Relaxed crystal structures

YNiF5 (C2/c), relaxed in r2SCAN+U:
{"group": "C2/c", "cell": {"a": 8.955, "b": 6.537, "c": 7.511, "beta": 114.64}, "sites": [["Y", "4e", 0, 0.4449, 0.25], ["Ni", "4a", 0, 0, 0], ["F", "4e", 0, 0.1017, 0.25], ["F", "8f", 0.0104, 0.3099, 0.9655], ["F", "8f", 0.2398, 0.026, 0.6242]]}

Y7Ni8AlF40 (P2), relaxed in r2SCAN+U:
{"group": "P2", "cell": {"a": 8.886, "b": 12.942, "c": 7.482, "beta": 114.92}, "sites": [["Al", "1a", 0, 0.2371, 0], ["Y", "1a", 0, 0.7234, 0], ["Y", "1b", 0, 0.2731, 0.5], ["Y", "1b", 0, 0.7817, 0.5], ["Y", "1c", 0.5, 0.4708, 0], ["Y", "1c", 0.5, 0.9732, 0], ["Y", "1d", 0.5, 0.0286, 0.5], ["Y", "1d", 0.5, 0.5262, 0.5], ["Ni", "2e", -0.0009, 0.0086, 0.2433], ["Ni", "2e", 0.0003, 0.496, 0.2476], ["Ni", "2e", 0.4852, 0.2505, 0.2433], ["Ni", "2e", 0.5009, 0.7496, 0.2503], ["F", "1a", 0, 0.0901, 0], ["F", "1a", 0, 0.5495, 0], ["F", "1b", 0, 0.4448, 0.5], ["F", "1b", 0, 0.9535, 0.5], ["F", "1c", 0.5, 0.2974, 0], ["F", "1c", 0.5, 0.8005, 0], ["F", "1d", 0.5, 0.202, 0.5], ["F", "1d", 0.5, 0.6984, 0.5], ["F", "2e", 0.0163, 0.1546, 0.7036], ["F", "2e", 0.0083, 0.6547, 0.714], ["F", "2e", 0.9948, 0.3343, 0.8148], ["F", "2e", 0.9891, 0.849, 0.788], ["F", "2e", 0.5276, 0.4036, 0.7251], ["F", "2e", 0.5075, 0.9056, 0.7142], ["F", "2e", 0.4954, 0.0977, 0.7874], ["F", "2e", 0.4861, 0.5934, 0.7827], ["F", "2e", 0.2393, 0.0142, 0.3682], ["F", "2e", 0.2393, 0.5073, 0.3787], ["F", "2e", 0.7614, 0.4845, 0.1269], ["F", "2e", 0.7605, 0.9883, 0.1168], ["F", "2e", 0.7311, 0.2702, 0.374], ["F", "2e", 0.74, 0.763, 0.3746], ["F", "2e", 0.22, 0.234, 0.108], ["F", "2e", 0.2617, 0.7348, 0.1256]]}

LiY7Ni7TiF40 (P1), relaxed in r2SCAN+U:
{"group": "P1", "cell": {"a": 8.866, "b": 13.01, "c": 7.448, "alpha": 90.17, "beta": 114.59, "gamma": 89.84}, "sites": [["Ti", "1a", 0.0003, 0.2251, 0.0056], ["Y", "1a", 0, 0.7264, 0.002], ["Y", "1a", 0.0004, 0.2737, 0.5012], ["Y", "1a", -0.0012, 0.7867, 0.4992], ["Y", "1a", 0.5002, 0.4715, -0.0001], ["Y", "1a", 0.5073, 0.9726, 0.0023], ["Y", "1a", 0.4911, 0.0268, 0.4948], ["Y", "1a", 0.5004, 0.5274, 0.5004], ["Li", "1a", -0.0003, 0.9995, 0.2527], ["Ni", "1a", 0, 0.0067, 0.7542], ["Ni", "1a", 0.0004, 0.5002, 0.2482], ["Ni", "1a", 0.0001, 0.5001, 0.7523], ["Ni", "1a", 0.494, 0.2492, 0.2464], ["Ni", "1a", 0.5068, 0.2493, 0.7515], ["Ni", "1a", 0.5006, 0.7496, 0.2497], ["Ni", "1a", 0.4982, 0.7494, 0.7492], ["F", "1a", -0.0001, 0.0794, 0.9992], ["F", "1a", 0.0015, 0.553, 0.0011], ["F", "1a", -0.0003, 0.4415, 0.4997], ["F", "1a", -0.0012, 0.9562, 0.5047], ["F", "1a", 0.5023, 0.2975, 0.0002], ["F", "1a", 0.5156, 0.8, 0.0074], ["F", "1a", 0.4978, 0.2024, 0.4976], ["F", "1a", 0.4843, 0.6979, 0.4918], ["F", "1a", 0.0106, 0.1648, 0.7305], ["F", "1a", 0.9884, 0.1756, 0.2533], ["F", "1a", 0.0072, 0.6556, 0.7117], ["F", "1a", 0.9893, 0.654, 0.2893], ["F", "1a", 0.9939, 0.3392, 0.8175], ["F", "1a", 0.0111, 0.3456, 0.1748], ["F", "1a", 0.9888, 0.8511, 0.7912], ["F", "1a", 0.0114, 0.844, 0.2182], ["F", "1a", 0.5202, 0.4021, 0.72], ["F", "1a", 0.4785, 0.402, 0.2784], ["F", "1a", 0.508, 0.9045, 0.7126], ["F", "1a", 0.4872, 0.9047, 0.2822], ["F", "1a", 0.4961, 0.0984, 0.7874], ["F", "1a", 0.5042, 0.098, 0.2121], ["F", "1a", 0.4873, 0.5928, 0.784], ["F", "1a", 0.5162, 0.5926, 0.2189], ["F", "1a", 0.2339, 0.024, 0.3726], ["F", "1a", 0.7582, 0.0212, 0.6308], ["F", "1a", 0.2402, 0.5072, 0.3803], ["F", "1a", 0.7605, 0.5055, 0.6227], ["F", "1a", 0.7618, 0.4818, 0.1273], ["F", "1a", 0.2385, 0.4825, 0.8715], ["F", "1a", 0.7625, 0.9929, 0.1243], ["F", "1a", 0.242, 0.9939, 0.8811], ["F", "1a", 0.7371, 0.2646, 0.374], ["F", "1a", 0.2634, 0.265, 0.6267], ["F", "1a", 0.7389, 0.7624, 0.389], ["F", "1a", 0.2595, 0.7644, 0.6394], ["F", "1a", 0.2303, 0.2326, 0.1079], ["F", "1a", 0.7703, 0.2345, 0.8818], ["F", "1a", 0.2625, 0.7328, 0.1114], ["F", "1a", 0.737, 0.73, 0.8594]]}

LiY7Ni7SiF40 (P1), relaxed in r2SCAN+U:
{"group": "P1", "cell": {"a": 8.817, "b": 13.108, "c": 7.458, "alpha": 89.88, "beta": 114.86, "gamma": 90.2}, "sites": [["Si", "1a", 0, 0.2372, 0.0265], ["Y", "1a", -0.0015, 0.7249, -0.0011], ["Y", "1a", 0.0063, 0.2696, 0.4914], ["Y", "1a", -0.0027, 0.7789, 0.4985], ["Y", "1a", 0.4981, 0.4703, 0.0042], ["Y", "1a", 0.5102, 0.9737, 0.0051], ["Y", "1a", 0.4911, 0.0278, 0.496], ["Y", "1a", 0.5004, 0.5281, 0.5055], ["Li", "1a", 0.0002, 0.9928, 0.2596], ["Ni", "1a", 0.002, 0.0047, 0.7349], ["Ni", "1a", 0, 0.5002, 0.2506], ["Ni", "1a", 0.0003, 0.5013, 0.7503], ["Ni", "1a", 0.493, 0.2502, 0.2501], ["Ni", "1a", 0.5133, 0.2516, 0.7573], ["Ni", "1a", 0.4996, 0.7496, 0.2508], ["Ni", "1a", 0.4977, 0.7494, 0.7519], ["F", "1a", -0.0013, 0.1221, 0.9364], ["F", "1a", -0.0002, 0.5512, 0], ["F", "1a", 0.0007, 0.4399, 0.5045], ["F", "1a", -0.0081, 0.942, 0.4923], ["F", "1a", 0.4862, 0.2976, -0.0047], ["F", "1a", 0.5288, 0.8012, 0.0155], ["F", "1a", 0.5171, 0.2024, 0.51], ["F", "1a", 0.4725, 0.6973, 0.4889], ["F", "1a", 0.0446, 0.1291, 0.6218], ["F", "1a", 0.9991, 0.1782, 0.2335], ["F", "1a", 0.0162, 0.6518, 0.7167], ["F", "1a", 0.9966, 0.6509, 0.2924], ["F", "1a", 0.9964, 0.304, 0.8249], ["F", "1a", 0.0031, 0.3485, 0.1589], ["F", "1a", 0.9779, 0.847, 0.7848], ["F", "1a", 0.0004, 0.8384, 0.211], ["F", "1a", 0.5354, 0.4044, 0.7346], ["F", "1a", 0.4845, 0.4018, 0.2875], ["F", "1a", 0.5112, 0.9053, 0.7156], ["F", "1a", 0.4999, 0.9052, 0.2894], ["F", "1a", 0.4908, 0.1003, 0.785], ["F", "1a", 0.4951, 0.0997, 0.2079], ["F", "1a", 0.4758, 0.5918, 0.7836], ["F", "1a", 0.5039, 0.592, 0.2164], ["F", "1a", 0.2312, 0.0175, 0.3537], ["F", "1a", 0.7591, 0.0215, 0.6207], ["F", "1a", 0.2405, 0.5018, 0.3808], ["F", "1a", 0.7621, 0.5055, 0.6201], ["F", "1a", 0.7603, 0.4868, 0.1352], ["F", "1a", 0.2332, 0.4709, 0.8801], ["F", "1a", 0.7669, 1.0001, 0.1131], ["F", "1a", 0.2423, 0.9807, 0.882], ["F", "1a", 0.7388, 0.2654, 0.3586], ["F", "1a", 0.2728, 0.2787, 0.6063], ["F", "1a", 0.7381, 0.7482, 0.3984], ["F", "1a", 0.2604, 0.7674, 0.649], ["F", "1a", 0.2116, 0.2424, 0.1294], ["F", "1a", 0.7876, 0.2428, 0.9237], ["F", "1a", 0.261, 0.7395, 0.1043], ["F", "1a", 0.7336, 0.7193, 0.8513]]}

LiY7Ni7CrF40 (P1), relaxed in r2SCAN+U:
{"group": "P1", "cell": {"a": 8.854, "b": 13.085, "c": 7.484, "alpha": 89.5, "beta": 114.89, "gamma": 90.38}, "sites": [["Cr", "1a", -0.002, 0.2336, 0.03], ["Y", "1a", -0.0009, 0.7241, -0.0024], ["Y", "1a", 0.0037, 0.2715, 0.4965], ["Y", "1a", -0.0016, 0.7783, 0.4953], ["Y", "1a", 0.4981, 0.471, 0.0038], ["Y", "1a", 0.5101, 0.9737, 0.0043], ["Y", "1a", 0.4927, 0.0275, 0.4952], ["Y", "1a", 0.5005, 0.5279, 0.5043], ["Li", "1a", 0.0012, 0.9949, 0.2561], ["Ni", "1a", 0.003, 0.0013, 0.7312], ["Ni", "1a", -0.0004, 0.501, 0.2536], ["Ni", "1a", -0.0005, 0.4986, 0.7532], ["Ni", "1a", 0.4943, 0.2505, 0.2497], ["Ni", "1a", 0.5058, 0.2519, 0.7525], ["Ni", "1a", 0.5001, 0.7497, 0.2501], ["Ni", "1a", 0.4983, 0.7495, 0.7511], ["F", "1a", -0.0003, 0.1087, -0.0564], ["F", "1a", -0.0021, 0.55, 0.0006], ["F", "1a", 0.0017, 0.4426, 0.5071], ["F", "1a", -0.0047, 0.9428, 0.4892], ["F", "1a", 0.4799, 0.2978, -0.0089], ["F", "1a", 0.5211, 0.8012, 0.0105], ["F", "1a", 0.5195, 0.2026, 0.5106], ["F", "1a", 0.4814, 0.6977, 0.4924], ["F", "1a", 0.0456, 0.1316, 0.6365], ["F", "1a", 0.9941, 0.1688, 0.2506], ["F", "1a", 0.0132, 0.651, 0.7153], ["F", "1a", 0.9933, 0.6514, 0.2889], ["F", "1a", 0.9933, 0.3114, 0.8055], ["F", "1a", 0.0056, 0.35, 0.183], ["F", "1a", 0.9795, 0.8459, 0.7805], ["F", "1a", 0.0041, 0.8386, 0.2094], ["F", "1a", 0.5306, 0.4044, 0.7324], ["F", "1a", 0.4845, 0.402, 0.287], ["F", "1a", 0.5101, 0.9057, 0.7144], ["F", "1a", 0.5005, 0.9054, 0.2886], ["F", "1a", 0.4885, 0.1001, 0.7821], ["F", "1a", 0.4963, 0.0998, 0.2069], ["F", "1a", 0.4795, 0.5921, 0.7836], ["F", "1a", 0.5063, 0.5924, 0.2168], ["F", "1a", 0.2341, 0.0185, 0.3486], ["F", "1a", 0.7606, 0.0208, 0.6189], ["F", "1a", 0.2404, 0.5058, 0.3804], ["F", "1a", 0.7612, 0.5041, 0.6231], ["F", "1a", 0.7598, 0.4856, 0.1357], ["F", "1a", 0.2345, 0.4744, 0.883], ["F", "1a", 0.766, 0.998, 0.1077], ["F", "1a", 0.2428, 0.9787, 0.8793], ["F", "1a", 0.737, 0.2659, 0.3529], ["F", "1a", 0.2689, 0.2779, 0.5984], ["F", "1a", 0.7389, 0.7514, 0.3905], ["F", "1a", 0.2606, 0.7643, 0.6415], ["F", "1a", 0.2237, 0.243, 0.1377], ["F", "1a", 0.7729, 0.2441, 0.9191], ["F", "1a", 0.2615, 0.7377, 0.1097], ["F", "1a", 0.735, 0.7238, 0.8579]]}

Y7Ni8TiOF39 (P2), relaxed in r2SCAN+U:
{"group": "P2", "cell": {"a": 8.9, "b": 12.976, "c": 7.458, "beta": 114.61}, "sites": [["Ti", "1a", 0, 0.2117, 0], ["Y", "1a", 0, 0.7235, 0], ["Y", "1b", 0, 0.2781, 0.5], ["Y", "1b", 0, 0.7825, 0.5], ["Y", "1c", 0.5, 0.4712, 0], ["Y", "1c", 0.5, 0.9721, 0], ["Y", "1d", 0.5, 0.0276, 0.5], ["Y", "1d", 0.5, 0.5264, 0.5], ["Ni", "2e", -0.0006, 0.0075, 0.2408], ["Ni", "2e", 0.0003, 0.4961, 0.2462], ["Ni", "2e", 0.4916, 0.2496, 0.2462], ["Ni", "2e", 0.5007, 0.7494, 0.2503], ["O", "1a", 0, 0.0773, 0], ["F", "1a", 0, 0.5507, 0], ["F", "1b", 0, 0.4474, 0.5], ["F", "1b", 0, 0.9551, 0.5], ["F", "1c", 0.5, 0.2976, 0], ["F", "1c", 0.5, 0.8, 0], ["F", "1d", 0.5, 0.2012, 0.5], ["F", "1d", 0.5, 0.6983, 0.5], ["F", "2e", 0.0116, 0.1617, 0.7201], ["F", "2e", 0.0082, 0.6553, 0.7136], ["F", "2e", 0.9929, 0.3382, 0.8038], ["F", "2e", 0.9899, 0.8489, 0.7877], ["F", "2e", 0.5203, 0.4027, 0.7208], ["F", "2e", 0.5118, 0.905, 0.716], ["F", "2e", 0.4972, 0.0969, 0.7885], ["F", "2e", 0.4866, 0.5936, 0.783], ["F", "2e", 0.24, 0.0158, 0.3774], ["F", "2e", 0.24, 0.5083, 0.3766], ["F", "2e", 0.7605, 0.485, 0.1265], ["F", "2e", 0.7594, 0.99, 0.1255], ["F", "2e", 0.735, 0.2648, 0.3728], ["F", "2e", 0.7397, 0.7646, 0.3746], ["F", "2e", 0.232, 0.2342, 0.1143], ["F", "2e", 0.2615, 0.7347, 0.1257]]}

LiY7Ni7TiF40 (P1), relaxed in HSE06:
{"group": "P1", "cell": {"a": 8.883, "b": 13.157, "c": 7.529, "alpha": 89.6, "beta": 114.91, "gamma": 90.26}, "sites": [["Ti", "1a", -0.0005, 0.2321, 0.0266], ["Y", "1a", -0.0006, 0.7254, 0.001], ["Y", "1a", 0.0024, 0.2733, 0.4958], ["Y", "1a", -0.0006, 0.7783, 0.4964], ["Y", "1a", 0.4987, 0.4715, 0.0019], ["Y", "1a", 0.5085, 0.9739, 0.0035], ["Y", "1a", 0.492, 0.0266, 0.4948], ["Y", "1a", 0.5001, 0.5269, 0.502], ["Li", "1a", 0.0015, 0.9902, 0.2598], ["Ni", "1a", 0.001, 0.0013, 0.7326], ["Ni", "1a", -0.0008, 0.5018, 0.2533], ["Ni", "1a", 0, 0.5033, 0.7522], ["Ni", "1a", 0.4962, 0.2502, 0.2497], ["Ni", "1a", 0.5055, 0.2509, 0.752], ["Ni", "1a", 0.5002, 0.7497, 0.2498], ["Ni", "1a", 0.4986, 0.7496, 0.7505], ["F", "1a", -0.0011, 0.1018, 0.9558], ["F", "1a", -0.0012, 0.5515, 0.0011], ["F", "1a", 0.0002, 0.4437, 0.508], ["F", "1a", -0.0006, 0.9416, 0.4954], ["F", "1a", 0.4888, 0.2989, -0.0049], ["F", "1a", 0.5059, 0.8017, 0.0028], ["F", "1a", 0.5113, 0.2016, 0.5058], ["F", "1a", 0.4959, 0.6964, 0.4989], ["F", "1a", 0.023, 0.1358, 0.6368], ["F", "1a", 0.9915, 0.1719, 0.2517], ["F", "1a", 0.0091, 0.6537, 0.7153], ["F", "1a", 0.9897, 0.6515, 0.2879], ["F", "1a", 0.9956, 0.3138, 0.8113], ["F", "1a", 0.0082, 0.3488, 0.1918], ["F", "1a", 0.9879, 0.8452, 0.7865], ["F", "1a", 0.0092, 0.838, 0.215], ["F", "1a", 0.5229, 0.4039, 0.7261], ["F", "1a", 0.4835, 0.4025, 0.2838], ["F", "1a", 0.5045, 0.9059, 0.7128], ["F", "1a", 0.4955, 0.9056, 0.2853], ["F", "1a", 0.4937, 0.0992, 0.7842], ["F", "1a", 0.5007, 0.0992, 0.2101], ["F", "1a", 0.4864, 0.5915, 0.7846], ["F", "1a", 0.5087, 0.5915, 0.2172], ["F", "1a", 0.2342, 0.0191, 0.3546], ["F", "1a", 0.7578, 0.014, 0.6231], ["F", "1a", 0.24, 0.5081, 0.3809], ["F", "1a", 0.7612, 0.505, 0.6274], ["F", "1a", 0.7597, 0.4844, 0.1331], ["F", "1a", 0.2353, 0.4789, 0.8789], ["F", "1a", 0.7647, 0.9932, 0.1147], ["F", "1a", 0.2428, 0.9854, 0.8771], ["F", "1a", 0.7379, 0.2677, 0.3609], ["F", "1a", 0.2664, 0.2726, 0.6101], ["F", "1a", 0.7391, 0.7564, 0.3786], ["F", "1a", 0.26, 0.7578, 0.6304], ["F", "1a", 0.2289, 0.2408, 0.1286], ["F", "1a", 0.7695, 0.2433, 0.9047], ["F", "1a", 0.2617, 0.7336, 0.1218], ["F", "1a", 0.7368, 0.7316, 0.8692]]}

LiY7Ni7TiF40 (P1), relaxed in HSE06:
{"group": "P1", "cell": {"a": 8.933, "b": 13.021, "c": 7.448, "alpha": 89.83, "beta": 114.42, "gamma": 89.82}, "sites": [["Ti", "1a", -0.0034, 0.2264, -0.002], ["Y", "1a", -0.0001, 0.7251, -0.0002], ["Y", "1a", 0.0042, 0.2739, 0.4993], ["Y", "1a", 0, 0.7815, 0.4998], ["Y", "1a", 0.5024, 0.4662, 0.0074], ["Y", "1a", 0.4985, 0.9749, 0.0006], ["Y", "1a", 0.4983, 0.0328, 0.4928], ["Y", "1a", 0.5017, 0.524, 0.5001], ["Ni", "1a", -0.0019, 0.0053, 0.2448], ["Ni", "1a", -0.002, 0.0059, 0.7514], ["Ni", "1a", 0.001, 0.5001, 0.2492], ["Ni", "1a", 0.0024, 0.5, 0.754], ["Li", "1a", 0.5307, 0.2492, 0.2665], ["Ni", "1a", 0.5056, 0.2488, 0.7531], ["Ni", "1a", 0.5004, 0.7497, 0.2504], ["Ni", "1a", 0.4993, 0.7497, 0.7496], ["F", "1a", -0.0091, 0.0718, -0.0055], ["F", "1a", 0.0032, 0.553, 0.0021], ["F", "1a", 0.0024, 0.4419, 0.5021], ["F", "1a", 0.0005, 0.9556, 0.4996], ["F", "1a", 0.5072, 0.2966, 0.0039], ["F", "1a", 0.4998, 0.8022, -0.0004], ["F", "1a", 0.5053, 0.202, 0.5029], ["F", "1a", 0.4996, 0.6967, 0.5003], ["F", "1a", 0.007, 0.1652, 0.7353], ["F", "1a", 0.9892, 0.1641, 0.2619], ["F", "1a", 0.0103, 0.6562, 0.7143], ["F", "1a", 0.9918, 0.6563, 0.2871], ["F", "1a", 0.9922, 0.3387, 0.8254], ["F", "1a", 0.0049, 0.3382, 0.178], ["F", "1a", 0.9904, 0.8495, 0.7856], ["F", "1a", 0.0102, 0.8493, 0.2138], ["F", "1a", 0.5198, 0.402, 0.7207], ["F", "1a", 0.49, 0.4057, 0.2854], ["F", "1a", 0.5061, 0.9066, 0.7107], ["F", "1a", 0.4876, 0.9043, 0.2849], ["F", "1a", 0.4951, 0.0962, 0.7868], ["F", "1a", 0.5076, 0.0938, 0.2131], ["F", "1a", 0.4907, 0.5922, 0.7876], ["F", "1a", 0.512, 0.5948, 0.2151], ["F", "1a", 0.2358, 0.0183, 0.3691], ["F", "1a", 0.7602, 0.0156, 0.6253], ["F", "1a", 0.2393, 0.5081, 0.378], ["F", "1a", 0.7644, 0.5109, 0.6288], ["F", "1a", 0.7641, 0.4847, 0.1291], ["F", "1a", 0.2393, 0.4813, 0.8719], ["F", "1a", 0.7605, 0.9892, 0.1228], ["F", "1a", 0.2363, 0.9925, 0.8752], ["F", "1a", 0.7543, 0.2628, 0.3851], ["F", "1a", 0.2635, 0.2596, 0.6284], ["F", "1a", 0.7414, 0.7645, 0.3752], ["F", "1a", 0.2585, 0.7635, 0.6257], ["F", "1a", 0.2126, 0.2214, 0.1079], ["F", "1a", 0.77, 0.2288, 0.8885], ["F", "1a", 0.2592, 0.737, 0.1253], ["F", "1a", 0.7404, 0.7379, 0.8738]]}

LiY7Ni7TiF40 (P1), relaxed in r2SCAN+U:
{"group": "P1", "cell": {"a": 8.955, "b": 13.011, "c": 7.547, "alpha": 89.83, "beta": 114.98, "gamma": 90.26}, "sites": [["Li", "1a", -0.0503, 0.2138, -0.0934], ["Y", "1a", 0.0001, 0.7219, 0.0015], ["Y", "1a", 0.01, 0.2764, 0.5063], ["Y", "1a", 0, 0.7787, 0.5005], ["Y", "1a", 0.4996, 0.4792, -0.0097], ["Y", "1a", 0.4985, 0.9697, -0.0061], ["Y", "1a", 0.502, 0.0238, 0.5066], ["Y", "1a", 0.5015, 0.5324, 0.5005], ["Ni", "1a", -0.0018, 0.0056, 0.2455], ["Ni", "1a", 0.0001, 0.0044, 0.7548], ["Ni", "1a", 0.0016, 0.4952, 0.2527], ["Ni", "1a", -0.0006, 0.4948, 0.7546], ["Ti", "1a", 0.4921, 0.2513, 0.2398], ["Ni", "1a", 0.5068, 0.2509, 0.7475], ["Ni", "1a", 0.4999, 0.7515, 0.2485], ["Ni", "1a", 0.5, 0.7509, 0.7484], ["F", "1a", -0.0175, 0.0539, -0.0086], ["F", "1a", -0.0159, 0.549, -0.0055], ["F", "1a", 0.0206, 0.455, 0.5145], ["F", "1a", 0.0147, 0.9482, 0.5083], ["F", "1a", 0.5275, 0.298, 0.0194], ["F", "1a", 0.4977, 0.7989, -0.0029], ["F", "1a", 0.4686, 0.2059, 0.4662], ["F", "1a", 0.5019, 0.7028, 0.4995], ["F", "1a", 0.0144, 0.1521, 0.7069], ["F", "1a", 0.9843, 0.146, 0.3246], ["F", "1a", 0.0163, 0.6542, 0.7218], ["F", "1a", 0.9973, 0.6542, 0.2888], ["F", "1a", 0.9783, 0.3433, 0.7657], ["F", "1a", 0.0065, 0.3447, 0.2335], ["F", "1a", 0.985, 0.8445, 0.7834], ["F", "1a", 0.005, 0.8451, 0.2115], ["F", "1a", 0.52, 0.4082, 0.7218], ["F", "1a", 0.4876, 0.3955, 0.2871], ["F", "1a", 0.5192, 0.9047, 0.7205], ["F", "1a", 0.4918, 0.9093, 0.2805], ["F", "1a", 0.479, 0.0949, 0.773], ["F", "1a", 0.5121, 0.1076, 0.2058], ["F", "1a", 0.4786, 0.5969, 0.7741], ["F", "1a", 0.5072, 0.5931, 0.215], ["F", "1a", 0.2452, 0.0129, 0.3621], ["F", "1a", 0.7564, 0.0117, 0.6], ["F", "1a", 0.2459, 0.5095, 0.3603], ["F", "1a", 0.7572, 0.5127, 0.6078], ["F", "1a", 0.7561, 0.4885, 0.1453], ["F", "1a", 0.2439, 0.4825, 0.9006], ["F", "1a", 0.7541, 0.986, 0.1381], ["F", "1a", 0.2431, 0.9879, 0.8927], ["F", "1a", 0.7203, 0.2605, 0.3813], ["F", "1a", 0.2746, 0.2749, 0.6547], ["F", "1a", 0.7382, 0.7614, 0.3706], ["F", "1a", 0.2628, 0.7678, 0.6234], ["F", "1a", 0.2779, 0.2474, 0.0951], ["F", "1a", 0.7286, 0.2237, 0.8221], ["F", "1a", 0.262, 0.7374, 0.1279], ["F", "1a", 0.7367, 0.7305, 0.875]]}
